Relaxed crystal structures

Ga2SiSe (I-42d), relaxed in r2SCAN+rVV10:
{"group": "I-42d", "cell": {"a": 5.658, "c": 11.438}, "sites": [["Ga", "8d", 0.224, 0.25, 0.125], ["Si", "4a", 0, 0, 0], ["Se", "4b", 0, 0, 0.5]]}

CuBeGaSe3 (Cm), relaxed in r2SCAN+rVV10:
{"group": "Cm", "cell": {"a": 12.685, "b": 3.825, "c": 5.459, "beta": 115.38}, "sites": [["Cu", "2a", 0, 0, 0], ["Be", "2a", 0.3393, 0, 0.3407], ["Ga", "2a", 0.6692, 0, 0.6823], ["Se", "2a", 0.1768, 0, 0.4127], ["Se", "2a", 0.4929, 0, 0.7336], ["Se", "2a", 0.8373, 0, 0.1148]]}

CuBeGaSe3 (Cc), relaxed in r2SCAN+rVV10:
{"group": "Cc", "cell": {"a": 6.661, "b": 11.467, "c": 6.663, "beta": 110.06}, "sites": [["Ga", "4a", 0, 0.0901, 0], ["Be", "4a", -0.0088, 0.4194, -0.0065], ["Cu", "4a", -0.0015, 0.747, -0.0071], ["Se", "4a", 0.3861, 0.0759, 0.1327], ["Se", "4a", 0.3552, 0.416, 0.1096], ["Se", "4a", 0.3776, 0.7634, 0.1132]]}

AgHg2GaSe4 (I-42m), relaxed in r2SCANh:
{"group": "I-42m", "cell": {"a": 6.087, "c": 11.657}, "sites": [["Ag", "2a", 0, 0, 0], ["Hg", "4d", 0, 0.5, 0.25], ["Ga", "2b", 0, 0, 0.5], ["Se", "8i", 0.2332, 0.2332, 0.3843]]}

NaZn2GaSe4 (I-42m), relaxed in r2SCAN+rVV10:
{"group": "I-42m", "cell": {"a": 5.969, "c": 10.908}, "sites": [["Na", "2a", 0, 0, 0], ["Zn", "4d", 0, 0.5, 0.25], ["Ga", "2b", 0, 0, 0.5], ["Se", "8i", 0.2269, 0.2269, 0.3673]]}

NaZn2GaSe4 (I-4), relaxed in r2SCAN+rVV10:
{"group": "I-4", "cell": {"a": 5.767, "c": 11.682}, "sites": [["Na", "2a", 0, 0, 0], ["Zn", "2b", 0, 0, 0.5], ["Ga", "2c", 0, 0.5, 0.25], ["Zn", "2d", 0, 0.5, 0.75], ["Se", "8g", 0.2646, 0.2726, 0.1339]]}
